Relaxed structures from a DFT study of interstitial H in amorphous In-Ga-Zn oxide (In:Ga:Zn = 3:2:1)

They can include metastable forms and reference structures, such as a clean host or a free molecule. Learned potentials proposed many of the starting structures, and made any amorphous part.

A periodic cell (Ga24HIn36O102Zn12, charge +1), relaxed in HSE06:
175
Lattice="13.0706 0 0 0 13.0706 0 0 0 13.0706" pbc="T T T"
In 2.143 12.673 0.015
O 7.008 12.271 0.116
Ga 10.94 2.032 0.154
O 12.072 9.221 0.232
O 10.365 12.097 0.333
Ga 5.453 11.276 0.352
Zn 8.179 2.529 0.706
O 8.782 9.248 0.713
In 12.238 11.32 0.71
O 6.276 1.799 0.873
O 0.572 3.055 0.913
O 10.278 3.644 0.872
O 3.222 1.331 1.021
O 4.505 4.029 1.105
Ga 7.849 5.838 1.113
Zn 0.595 8.266 1.072
O 3.82 11.738 1.095
Zn 4.492 5.976 1.176
In 10.482 8.052 1.239
O 5.873 9.739 1.303
Ga 0.017 5.282 1.524
O 6.443 6.898 1.468
In 2.558 3.416 1.61
O 0.91 12.162 1.589
O 11.452 1.175 1.683
O 7.698 4.129 1.681
O 9.638 6.069 1.677
Ga 7.15 0.127 1.767
O 1.789 5.366 2.017
In 3.772 9.495 1.993
O 12.329 7.062 2.096
O 8.514 1.281 2.282
O 1.69 9.224 2.335
Ga 4.098 0.398 2.384
In 7.732 9.746 2.431
O 8.24 11.698 2.418
In 10.034 12.771 2.402
In 5.986 3.364 2.488
O 4.012 7.378 2.537
Ga 10.233 4.444 2.6
In 12.801 2.311 2.748
O 11.479 11.197 2.739
O 12.129 4.364 2.846
O 5.725 12.673 2.823
O 4.693 1.982 3.322
O 9.836 8.613 3.289
Zn 2.457 6.567 3.407
Ga 1.25 12.394 3.365
O 1.629 2.965 3.546
O 5.122 4.97 3.603
In 5.951 6.927 3.597
O 2.884 0.077 3.749
O 4.26 10.344 3.827
O 7.077 8.631 3.937
Ga 11.027 9.899 3.937
O 0.076 0.654 4.014
Ga 12.188 7.002 3.975
Ga 1.104 9.454 4.08
Zn 8.854 1.921 4.173
O 9.926 3.544 4.16
O 7.814 6.005 4.156
O 12.461 8.804 4.3
O 9.84 0.181 4.536
Ga 9.065 7.283 4.542
O 7.062 2.815 4.611
O 0.66 6.315 4.608
Zn 0.983 4.403 4.71
O 10.695 6.274 4.723
O 1.038 11.154 4.671
In 5.579 11.683 4.694
Zn 2.386 1.662 4.777
Ga 5.533 1.859 4.961
O 2.215 8.365 5.066
Ga 4.405 4.589 5.226
O 2.8 5.436 5.233
In 11.827 12.74 5.247
Zn 3.809 9.324 5.382
O 7.415 10.982 5.382
Zn 7.524 4.62 5.543
O 5.198 7.793 5.496
O 10.811 10.837 5.462
O 4.017 2.788 5.656
O 5.796 0.339 5.889
O 12.798 3.659 5.982
In 10.818 4.473 5.974
Ga 1.906 6.846 6.149
O 8.67 8.117 6.104
In 6.82 9.091 6.07
H 4.591 7.478 6.203
In 9.088 11.762 6.169
O 5.726 5.081 6.384
O 4.965 10.428 6.49
O 11.479 1.33 6.556
O 1.72 1.409 6.648
O 8.94 4.576 6.836
Ga 0.035 2.153 7.035
O 12.682 11.951 6.99
O 3.422 7.389 7.344
O 8.813 0.382 7.372
In 1.565 12.015 7.455
In 3.487 2.476 7.645
O 0.859 6.84 7.619
O 11.251 8.264 7.654
In 12.007 10.137 7.723
In 6.799 0.66 7.776
O 9.766 10.626 7.931
Ga 10.449 1.12 8.035
In 4.765 5.903 7.974
In 9.237 8.522 8.05
O 5.574 2.299 8.085
O 11.301 4.986 8.128
O 7.146 9.009 8.179
Ga 4.819 11.069 8.196
O 3.452 12.321 8.213
O 3.415 4.457 8.336
Zn 12.138 6.722 8.335
O 1.19 9.949 8.253
O 12.746 2.014 8.837
O 6.183 12.095 8.837
In 9.184 4.93 8.9
In 2.034 7.984 8.871
O 9.885 2.532 9.071
O 4.629 9.666 9.443
O 1.065 12.573 9.414
O 2.787 2.192 9.493
O 8.991 7.055 9.543
O 10.794 0.043 9.605
O 7.251 4.51 9.602
O 5.504 6.832 9.582
Ga 6.145 8.563 9.613
Ga 6.255 2.978 9.663
In 11.828 3.594 9.734
Zn 9.883 11.243 9.752
O 11.959 10.34 9.901
O 7.211 1.419 9.985
In 2.957 0.301 10.158
O 12.667 7.402 10.202
In 2.888 4.151 10.333
In 0.945 10.671 10.367
O 2.502 6.312 10.476
In 12.698 0.43 10.553
In 9.2 1.167 10.567
O 0.627 4.084 10.736
O 10.322 4.592 10.677
O 2.309 8.977 10.685
O 8.494 12.187 10.872
In 6.399 12.652 10.889
O 5.158 3.72 10.995
O 9.51 9.582 11.019
In 6.234 5.631 11.142
Ga 8.706 7.788 11.247
In 11.497 8.789 11.215
Ga 3.872 10.096 11.174
O 6.913 8.295 11.313
O 2.752 11.56 11.321
O 4.678 0.705 11.354
In 0.531 6.076 11.437
O 5.491 10.897 11.633
O 1.46 1.041 11.699
O 12.056 2.114 11.742
Ga 3.068 7.465 11.925
O 0.091 11.818 11.986
Ga 0.886 2.763 12.157
O 2.684 3.456 12.31
O 8.005 5.893 12.306
O 10.254 7.352 12.26
O 4.701 6.531 12.372
O 9.293 1.704 12.482
In 4.602 2.361 12.647
In 10.279 5.248 12.554
In 8.821 11.017 12.617
O 3.893 8.994 12.752
O 12.342 5.413 12.942
O 1.537 7.19 12.895
Zn 5.867 8.221 13.022

A periodic cell (Ga24HIn36O102Zn12, charge +1), relaxed in r2SCAN:
175
Lattice="13.0706 0 0 0 13.0706 0 0 0 13.0706" pbc="T T T"
In 2.149 12.727 0.006
Ga 10.973 2.052 0.141
O 6.969 12.258 0.127
O 12.105 9.262 0.21
O 10.341 12.091 0.324
Ga 5.422 11.24 0.373
Zn 8.194 2.517 0.712
O 8.738 9.195 0.684
In 12.227 11.36 0.724
O 6.287 1.764 0.882
O 0.597 2.999 0.887
O 10.294 3.638 0.903
O 3.235 1.306 1.016
O 4.536 3.994 1.107
Zn 0.606 8.35 1.117
Ga 7.844 5.861 1.155
In 10.505 8.076 1.225
O 3.8 11.698 1.154
Zn 4.588 5.931 1.282
O 5.849 9.708 1.345
In 2.572 3.4 1.599
Ga 0.024 5.352 1.551
O 6.437 6.908 1.55
O 0.915 12.177 1.59
O 11.473 1.155 1.656
O 7.706 4.125 1.66
O 9.651 6.085 1.686
Ga 7.12 0.097 1.793
O 1.808 5.358 1.99
O 12.352 7.11 2.106
In 3.783 9.49 2.117
O 8.491 1.269 2.293
Ga 4.087 0.35 2.396
O 1.69 9.252 2.427
O 8.245 11.669 2.376
In 10.02 12.785 2.378
In 6.018 3.317 2.503
In 7.742 9.714 2.462
Ga 10.243 4.474 2.625
O 4.003 7.361 2.605
In 12.79 2.353 2.732
O 11.491 11.24 2.77
O 12.151 4.407 2.861
O 5.706 12.606 2.873
O 4.677 1.942 3.316
O 9.864 8.635 3.274
Zn 2.447 6.537 3.391
Ga 1.195 12.43 3.372
O 1.652 2.982 3.547
O 5.08 4.948 3.553
In 5.944 6.9 3.748
O 2.867 0.034 3.769
O 0.048 0.716 4.011
Ga 12.189 7.037 3.993
O 7.231 8.515 3.97
Ga 11.032 9.923 3.953
O 4.275 10.105 4.022
O 9.965 3.485 4.139
Zn 8.836 1.905 4.182
O 7.842 5.913 4.151
Ga 1.109 9.534 4.167
O 12.463 8.835 4.345
O 9.785 0.161 4.535
Ga 9.024 7.283 4.527
O 7.044 2.764 4.575
O 0.719 6.373 4.556
Zn 1.03 4.439 4.697
O 10.693 6.253 4.683
O 0.922 11.253 4.741
Zn 2.362 1.648 4.774
In 5.494 11.594 4.771
Ga 5.516 1.793 4.954
Ga 4.398 4.547 5.184
In 11.768 12.833 5.249
O 2.831 5.481 5.283
O 2.086 8.556 5.346
O 7.413 10.913 5.315
O 10.824 10.841 5.504
O 3.962 2.741 5.62
Zn 7.525 4.564 5.556
Zn 3.933 8.962 5.68
O 5.354 7.553 5.752
O 5.778 0.294 5.918
O 12.868 3.716 5.975
In 10.826 4.413 5.954
O 8.718 8.057 6.15
In 6.848 9.03 6.117
Ga 1.866 6.879 6.19
In 9.035 11.763 6.153
O 5.738 4.842 6.379
O 11.367 1.537 6.486
O 1.631 1.316 6.6
O 5.011 10.365 6.567
O 8.944 4.503 6.828
H 1.454 9.536 6.916
Ga 0.007 2.178 6.993
O 12.515 12.197 7.086
In 1.5 12.246 7.312
O 8.806 0.39 7.371
O 3.241 7.586 7.435
In 3.62 2.714 7.648
In 4.838 6.255 7.603
O 0.79 6.688 7.633
In 11.898 10.255 7.588
O 11.266 8.309 7.694
O 1.117 10.01 7.703
In 6.791 0.648 7.806
O 9.719 10.65 7.929
Ga 10.441 1.154 8.018
O 5.645 2.341 8.084
O 11.301 4.958 8.104
In 9.245 8.512 8.103
O 7.194 9.066 8.24
Ga 4.782 11.071 8.226
O 3.418 12.322 8.19
O 3.591 4.679 8.348
Zn 12.065 6.709 8.302
O 12.73 1.991 8.801
In 9.219 4.904 8.894
O 6.151 12.097 8.879
In 1.897 7.757 9.035
O 9.888 2.554 9.096
O 2.778 2.274 9.403
O 1.06 12.533 9.368
O 5.529 6.844 9.454
O 4.62 9.662 9.467
O 10.769 0.037 9.582
O 9.019 7.03 9.581
Ga 6.142 8.576 9.624
Ga 6.299 3.011 9.674
In 11.861 3.597 9.743
O 7.348 4.496 9.694
Zn 9.804 11.264 9.736
O 12.053 10.32 9.811
O 7.202 1.418 10.018
In 2.962 0.345 10.08
O 12.773 7.4 10.155
In 2.995 4.217 10.315
In 12.69 0.467 10.491
In 0.923 10.755 10.471
In 9.198 1.167 10.576
O 2.521 6.342 10.596
O 2.185 9.105 10.577
O 0.669 4.109 10.706
O 10.395 4.657 10.68
O 8.472 12.181 10.889
In 6.369 12.654 10.93
O 5.174 3.75 10.988
O 9.529 9.584 10.988
In 6.256 5.701 11.074
In 11.532 8.795 11.15
Ga 3.829 10.085 11.153
O 4.649 0.736 11.331
Ga 8.721 7.768 11.287
O 6.899 8.242 11.331
O 2.767 11.607 11.343
In 0.507 6.061 11.499
O 1.487 1.074 11.617
O 12.065 2.153 11.706
O 5.463 10.873 11.654
O 0.049 11.925 12.002
Ga 0.921 2.785 12.12
Ga 3.115 7.38 12.079
O 10.328 7.366 12.245
O 2.708 3.488 12.296
O 8.036 5.95 12.338
O 4.752 6.487 12.443
O 9.313 1.703 12.498
In 4.628 2.38 12.64
In 10.248 5.245 12.578
In 8.791 10.997 12.629
O 3.873 8.968 12.706
O 1.51 7.227 12.947
O 12.33 5.383 12.978
Zn 5.883 8.206 13.061

A periodic cell (Ga24HIn36O102Zn12, charge +1), relaxed in HSE06:
175
Lattice="13.0706 0 0 0 13.0706 0 0 0 13.0706" pbc="T T T"
In 2.165 12.73 0.006
Ga 10.959 2.063 0.134
O 12.104 9.258 0.208
O 6.965 12.225 0.154
O 10.316 12.089 0.333
Ga 5.403 11.229 0.361
Zn 8.165 2.488 0.708
O 8.751 9.216 0.698
In 12.205 11.361 0.694
O 6.263 1.749 0.891
O 0.621 2.972 0.884
O 10.285 3.655 0.882
O 3.238 1.3 1.014
O 4.509 3.98 1.127
Ga 7.847 5.848 1.138
Zn 0.613 8.348 1.105
In 10.498 8.075 1.229
O 3.801 11.692 1.164
Zn 4.624 5.919 1.306
O 5.823 9.698 1.335
O 0.9 12.166 1.548
In 2.563 3.389 1.616
O 7.67 4.116 1.63
Ga 0.02 5.362 1.559
O 6.454 6.903 1.554
O 11.438 1.177 1.654
O 9.645 6.08 1.686
Ga 7.111 0.068 1.816
O 1.798 5.345 2
O 12.348 7.107 2.106
In 3.804 9.492 2.167
O 8.478 1.25 2.288
Ga 4.08 0.355 2.406
O 1.719 9.225 2.423
In 7.723 9.715 2.44
O 8.231 11.663 2.431
In 10.011 12.775 2.382
In 6.005 3.308 2.501
Ga 10.248 4.464 2.605
O 4.022 7.364 2.623
In 12.79 2.34 2.707
O 11.465 11.217 2.725
O 12.148 4.386 2.842
O 5.694 12.627 2.911
O 4.66 1.955 3.328
O 9.875 8.616 3.278
Ga 1.168 12.428 3.333
Zn 2.457 6.527 3.39
O 1.631 2.975 3.554
O 5.106 4.959 3.558
O 2.827 0.05 3.737
In 5.966 6.915 3.757
Ga 11.037 9.925 3.936
O 0.002 0.694 3.963
Ga 12.194 7.045 3.993
O 7.193 8.567 3.965
O 4.282 10.134 4.045
O 9.942 3.519 4.136
Zn 8.842 1.915 4.163
O 7.843 5.947 4.184
Ga 1.115 9.526 4.153
O 12.468 8.838 4.321
O 9.799 0.168 4.53
Ga 9.056 7.284 4.539
O 7.033 2.764 4.572
O 0.715 6.372 4.561
Zn 0.999 4.435 4.702
O 10.713 6.263 4.708
O 0.904 11.243 4.683
Zn 2.339 1.635 4.788
In 5.511 11.602 4.797
Ga 5.509 1.799 4.954
Ga 4.391 4.556 5.171
O 2.826 5.484 5.277
O 2.094 8.554 5.338
In 11.771 12.84 5.257
O 7.404 10.942 5.383
O 10.821 10.848 5.477
O 3.959 2.749 5.642
Zn 7.517 4.568 5.568
Zn 3.941 8.969 5.689
O 5.374 7.564 5.764
O 5.759 0.311 5.931
O 12.835 3.71 5.982
In 10.815 4.431 5.959
O 8.723 8.088 6.133
In 6.856 9.043 6.12
Ga 1.87 6.887 6.187
In 9.059 11.758 6.15
O 5.711 4.846 6.386
O 11.353 1.518 6.508
O 1.546 1.252 6.556
O 5.009 10.375 6.578
O 8.949 4.527 6.84
H 1.446 9.561 6.886
Ga 13.055 2.17 6.998
O 12.496 12.174 7.077
In 1.473 12.261 7.332
O 8.802 0.37 7.375
O 3.249 7.578 7.435
In 4.861 6.282 7.607
O 0.806 6.711 7.642
In 11.902 10.245 7.591
In 3.762 2.796 7.676
O 11.269 8.308 7.676
O 1.109 10.044 7.66
In 6.8 0.63 7.801
O 9.73 10.641 7.923
Ga 10.423 1.146 8.03
O 5.747 2.368 8.091
O 11.302 4.963 8.114
In 9.256 8.509 8.082
O 7.21 9.052 8.235
Ga 4.767 11.077 8.232
O 3.388 12.304 8.218
Zn 12.078 6.719 8.314
O 3.635 4.717 8.398
O 12.732 2.006 8.812
In 9.235 4.914 8.903
O 6.127 12.116 8.88
In 1.922 7.746 9.038
O 9.886 2.538 9.115
O 2.828 2.277 9.355
O 1.043 12.553 9.376
O 5.571 6.846 9.453
O 4.639 9.663 9.466
O 10.762 0.034 9.592
O 9.045 7.044 9.572
Ga 6.161 8.584 9.626
Ga 6.357 3.001 9.713
In 11.863 3.6 9.742
O 7.383 4.495 9.722
Zn 9.8 11.252 9.733
O 12.063 10.283 9.802
O 7.213 1.397 10.05
In 2.951 0.356 10.076
O 12.757 7.377 10.184
In 2.994 4.202 10.321
In 12.678 0.476 10.497
O 2.162 9.143 10.515
In 0.906 10.777 10.463
In 9.2 1.144 10.585
O 2.528 6.339 10.599
O 0.673 4.108 10.715
O 10.409 4.655 10.683
O 8.456 12.166 10.893
In 6.355 12.651 10.927
O 5.205 3.736 11
O 9.548 9.585 11.005
In 6.264 5.687 11.071
Ga 3.808 10.085 11.128
In 11.537 8.787 11.157
O 4.641 0.741 11.323
Ga 8.73 7.771 11.275
O 6.921 8.269 11.329
O 2.746 11.609 11.352
In 0.518 6.056 11.505
O 1.492 1.066 11.614
O 5.431 10.9 11.645
O 12.071 2.149 11.715
O 13.064 11.93 11.968
Ga 0.928 2.775 12.119
Ga 3.142 7.338 12.087
O 2.721 3.47 12.277
O 8.036 5.955 12.327
O 10.321 7.37 12.258
O 9.309 1.721 12.483
O 4.772 6.452 12.453
In 4.622 2.371 12.645
In 10.263 5.256 12.569
O 3.896 8.937 12.631
In 8.791 10.993 12.62
O 1.528 7.217 12.941
O 12.342 5.384 12.981
Zn 5.878 8.195 13.045

A periodic cell (Ga24HIn36O102Zn12, charge -1), relaxed in r2SCAN:
175
Lattice="13.0706 0 0 0 13.0706 0 0 0 13.0706" pbc="T T T"
Zn 5.813 8.22 0.015
O 11.847 9.29 0.069
O 7.015 12.26 0.134
Ga 11.035 2.102 0.169
Ga 5.456 11.26 0.393
O 10.412 12.007 0.353
H 1.159 10.134 0.554
Zn 8.214 2.524 0.702
O 8.677 9.202 0.686
In 12.359 11.303 0.707
O 6.302 1.784 0.847
O 0.598 2.871 0.829
Zn 0.589 8.658 0.804
O 10.363 3.673 0.923
O 3.243 1.336 1.001
O 4.516 4.037 1.082
Ga 7.848 5.886 1.147
O 3.814 11.742 1.132
Zn 4.498 5.992 1.231
In 10.468 8.121 1.208
O 5.849 9.739 1.372
In 2.535 3.459 1.543
Ga 0.124 5.707 1.519
O 6.413 6.91 1.534
O 7.701 4.143 1.599
O 11.442 1.146 1.677
O 9.669 6.12 1.659
O 0.939 12.586 1.67
Ga 7.166 0.112 1.793
O 1.839 5.372 2.104
O 12.523 7.442 2.094
In 3.752 9.57 2.175
O 8.546 1.27 2.261
Ga 4.133 0.38 2.359
In 0.269 1.458 2.355
O 8.277 11.688 2.418
In 10.078 12.725 2.377
In 6.018 3.362 2.456
O 3.957 7.427 2.537
In 7.717 9.755 2.467
Ga 10.394 4.519 2.611
O 11.632 11.194 2.762
O 5.741 12.598 2.833
O 12.199 4.886 2.884
O 1.777 10.165 2.898
O 4.734 1.951 3.273
O 9.932 8.662 3.27
O 1.591 2.788 3.436
O 5.101 4.979 3.536
Ga 1.531 11.985 3.512
Zn 2.548 6.504 3.565
In 5.952 6.934 3.718
O 3.056 13.006 3.827
Ga 12.247 7.005 3.977
O 7.313 8.505 3.963
Ga 11.141 9.89 3.958
O 4.515 9.972 4.05
O 0.32 0.313 4.135
Zn 8.929 1.96 4.113
O 9.998 3.584 4.123
O 7.858 5.948 4.138
Zn 0.553 4.257 4.269
O 9.859 0.187 4.505
O 7.094 2.776 4.53
Ga 9.022 7.342 4.539
O 12.551 8.817 4.521
Ga 1.203 9.485 4.536
O 0.649 6.194 4.685
Zn 2.349 1.563 4.781
O 10.699 6.385 4.761
In 5.46 11.626 4.78
Ga 5.566 1.806 4.918
O 2.308 8.136 4.971
Ga 4.452 4.506 5.173
O 2.953 5.49 5.307
O 7.396 10.947 5.327
O 1.409 11.141 5.31
In 11.809 12.807 5.303
Zn 7.546 4.585 5.513
O 10.832 10.844 5.472
O 4.013 2.712 5.573
Zn 3.945 8.887 5.737
O 5.422 7.528 5.751
O 5.817 0.31 5.896
O 12.784 3.731 5.944
In 10.812 4.528 5.96
In 6.84 9.063 6.102
In 9.054 11.769 6.125
Ga 1.837 6.703 6.201
O 8.715 8.111 6.179
O 5.783 4.81 6.381
O 11.425 1.474 6.504
O 1.711 1.509 6.64
O 4.98 10.362 6.588
O 8.934 4.532 6.826
Ga 0.029 2.232 6.995
O 12.534 12.108 7.131
O 8.794 0.419 7.328
In 1.537 11.921 7.336
O 3.232 7.641 7.371
In 4.797 6.237 7.537
In 3.487 2.686 7.585
O 0.795 6.723 7.675
In 11.905 10.236 7.741
In 6.779 0.662 7.801
O 11.202 8.332 7.878
O 9.687 10.686 7.927
Ga 10.418 1.18 7.994
O 5.546 2.294 8.099
O 11.268 5.005 8.136
In 9.169 8.56 8.157
O 7.12 9.094 8.249
O 3.434 12.303 8.187
O 3.534 4.677 8.266
Zn 12.078 6.727 8.337
O 1.045 9.937 8.287
Ga 4.803 11.063 8.255
O 12.74 2.056 8.801
In 9.172 4.915 8.899
In 1.881 7.991 8.946
O 6.172 12.101 8.89
O 9.858 2.593 9.053
O 1.074 12.591 9.337
O 2.807 2.324 9.441
O 5.471 6.818 9.402
O 4.569 9.666 9.501
O 10.763 0.115 9.566
Ga 6.232 3.016 9.646
O 8.914 7.009 9.571
Ga 6.069 8.544 9.612
In 11.83 3.625 9.74
O 7.294 4.494 9.684
Zn 9.845 11.324 9.739
O 11.855 10.484 9.949
In 2.964 0.369 10.032
O 7.201 1.449 10.012
O 12.715 7.468 10.18
In 2.978 4.291 10.269
In 0.902 10.734 10.38
In 12.708 0.486 10.46
O 2.459 6.387 10.543
In 9.205 1.234 10.581
O 0.636 4.143 10.687
O 10.336 4.619 10.71
O 2.218 9.025 10.768
O 9.359 9.536 10.938
O 8.511 12.231 10.902
In 6.391 12.675 10.939
O 5.13 3.773 10.971
In 6.19 5.721 11.066
In 11.379 8.799 11.089
Ga 3.829 10.11 11.217
O 4.656 0.744 11.325
Ga 8.619 7.712 11.297
O 6.79 8.183 11.324
O 2.769 11.62 11.275
In 0.499 6.106 11.45
O 1.525 1.099 11.584
O 12.071 2.161 11.689
O 5.479 10.893 11.671
Ga 3.02 7.498 12.018
O 0.113 11.971 11.983
Ga 0.939 2.798 12.061
O 10.242 7.344 12.22
O 2.688 3.558 12.281
O 7.981 5.953 12.323
O 4.654 6.532 12.396
O 9.372 1.737 12.509
In 4.606 2.403 12.62
In 10.273 5.265 12.595
In 8.837 10.981 12.605
O 3.871 9.014 12.803
O 12.361 5.459 12.993
O 1.486 7.178 13.028
In 2.162 12.709 13.017

A periodic cell (Ga24HIn36O102Zn12, charge -1), relaxed in HSE06:
175
Lattice="13.0706 0 0 0 13.0706 0 0 0 13.0706" pbc="T T T"
O 11.827 9.271 0.073
Ga 11.024 2.099 0.166
O 7.02 12.237 0.165
Ga 5.444 11.263 0.382
O 10.402 11.998 0.366
H 1.11 10.147 0.601
Zn 8.181 2.494 0.69
O 8.682 9.226 0.699
In 12.349 11.291 0.697
O 6.276 1.779 0.841
O 0.606 2.844 0.818
Zn 0.567 8.633 0.793
O 10.363 3.68 0.907
O 3.246 1.333 0.995
O 4.482 4.035 1.091
Ga 7.836 5.874 1.114
O 3.819 11.745 1.136
Zn 4.503 5.997 1.234
In 10.448 8.115 1.21
O 5.831 9.741 1.363
In 2.511 3.457 1.534
Ga 0.103 5.697 1.536
O 6.416 6.905 1.532
O 7.67 4.135 1.563
O 9.652 6.112 1.641
O 11.431 1.154 1.678
O 0.94 12.59 1.658
Ga 7.167 0.085 1.818
O 1.827 5.371 2.086
O 12.51 7.428 2.103
In 3.779 9.584 2.214
O 8.536 1.255 2.255
In 0.259 1.44 2.348
Ga 4.137 0.393 2.36
In 5.998 3.368 2.438
In 7.692 9.766 2.445
In 10.079 12.721 2.384
O 3.958 7.446 2.54
O 8.278 11.684 2.473
Ga 10.383 4.513 2.595
O 11.619 11.186 2.734
O 12.183 4.862 2.877
O 1.816 10.188 2.91
O 5.736 12.609 2.859
O 4.744 1.96 3.273
O 9.961 8.642 3.269
O 1.556 2.789 3.419
O 5.126 4.995 3.536
Ga 1.545 12.001 3.516
Zn 2.548 6.498 3.555
In 5.981 6.941 3.717
O 3.041 13.049 3.815
O 7.32 8.528 3.947
Ga 11.143 9.899 3.943
Ga 12.255 7.037 3.99
O 0.297 0.283 4.12
Zn 8.935 1.968 4.1
O 9.974 3.614 4.121
O 4.544 9.998 4.064
O 7.871 5.972 4.155
Zn 0.507 4.253 4.273
O 9.88 0.203 4.503
O 7.099 2.785 4.53
Ga 9.039 7.359 4.534
O 12.57 8.847 4.504
Ga 1.223 9.501 4.534
O 0.653 6.202 4.672
Zn 2.366 1.611 4.773
O 10.718 6.407 4.779
In 5.489 11.635 4.802
Ga 5.579 1.819 4.914
O 2.311 8.147 4.982
Ga 4.466 4.528 5.167
O 2.958 5.496 5.3
O 1.468 11.139 5.32
In 11.815 12.796 5.315
O 10.812 10.86 5.439
O 7.396 10.958 5.38
Zn 7.549 4.592 5.518
O 4.047 2.738 5.573
O 5.44 7.539 5.741
Zn 3.964 8.886 5.73
O 5.823 0.326 5.893
O 12.717 3.741 5.942
In 10.786 4.566 5.961
In 6.847 9.065 6.1
In 9.066 11.767 6.131
Ga 1.846 6.708 6.193
O 8.72 8.133 6.163
O 5.781 4.843 6.382
O 11.456 1.423 6.541
O 1.725 1.656 6.622
O 4.986 10.367 6.595
O 8.934 4.555 6.843
Ga 0.022 2.265 7.008
O 12.562 12.031 7.104
O 8.793 0.405 7.333
O 3.246 7.627 7.375
In 1.543 11.816 7.364
In 3.494 2.709 7.578
In 4.804 6.238 7.553
O 0.808 6.733 7.67
In 6.781 0.668 7.793
In 11.905 10.211 7.781
O 11.204 8.318 7.861
O 9.704 10.671 7.929
Ga 10.415 1.165 8.007
O 5.555 2.294 8.099
In 9.178 8.545 8.133
O 11.259 5.005 8.162
O 7.136 9.079 8.24
O 3.411 12.269 8.206
O 3.55 4.677 8.287
O 1.043 9.902 8.306
Ga 4.81 11.066 8.255
Zn 12.092 6.722 8.353
O 12.741 2.07 8.814
In 9.17 4.917 8.914
In 1.9 7.976 8.941
O 6.163 12.123 8.881
O 9.859 2.571 9.062
O 1.061 12.569 9.338
O 2.829 2.314 9.431
O 5.496 6.82 9.402
O 4.593 9.672 9.502
O 10.761 0.101 9.578
Ga 6.235 3.008 9.649
O 8.926 7.017 9.563
Ga 6.087 8.548 9.608
O 7.292 4.488 9.681
Zn 9.83 11.306 9.746
In 11.818 3.621 9.75
In 2.949 0.365 10.029
O 7.206 1.446 10.012
O 11.87 10.444 9.963
O 12.685 7.436 10.21
In 2.975 4.271 10.27
In 0.9 10.726 10.398
In 12.707 0.477 10.458
O 2.462 6.376 10.537
In 9.201 1.222 10.582
O 0.622 4.139 10.702
O 10.319 4.593 10.724
O 2.219 9.026 10.741
O 8.493 12.23 10.91
In 6.382 12.685 10.925
O 5.137 3.764 10.976
O 9.373 9.544 10.957
In 6.179 5.703 11.058
In 11.371 8.78 11.106
Ga 3.832 10.119 11.201
O 4.652 0.75 11.308
Ga 8.611 7.711 11.284
O 6.803 8.221 11.318
O 2.757 11.618 11.286
In 0.516 6.098 11.457
O 1.52 1.081 11.578
O 12.07 2.139 11.693
O 5.467 10.93 11.662
Ga 3.031 7.498 11.998
O 0.097 11.961 11.979
Ga 0.935 2.779 12.053
O 10.213 7.338 12.228
O 2.688 3.535 12.263
O 7.951 5.962 12.299
O 4.66 6.524 12.388
O 9.369 1.745 12.496
In 4.594 2.393 12.619
In 10.292 5.269 12.591
In 8.839 10.986 12.604
O 3.889 9.01 12.753
O 12.366 5.477 12.996
O 1.499 7.191 13.002
In 2.163 12.711 13.023
Zn 5.805 8.215 13.069
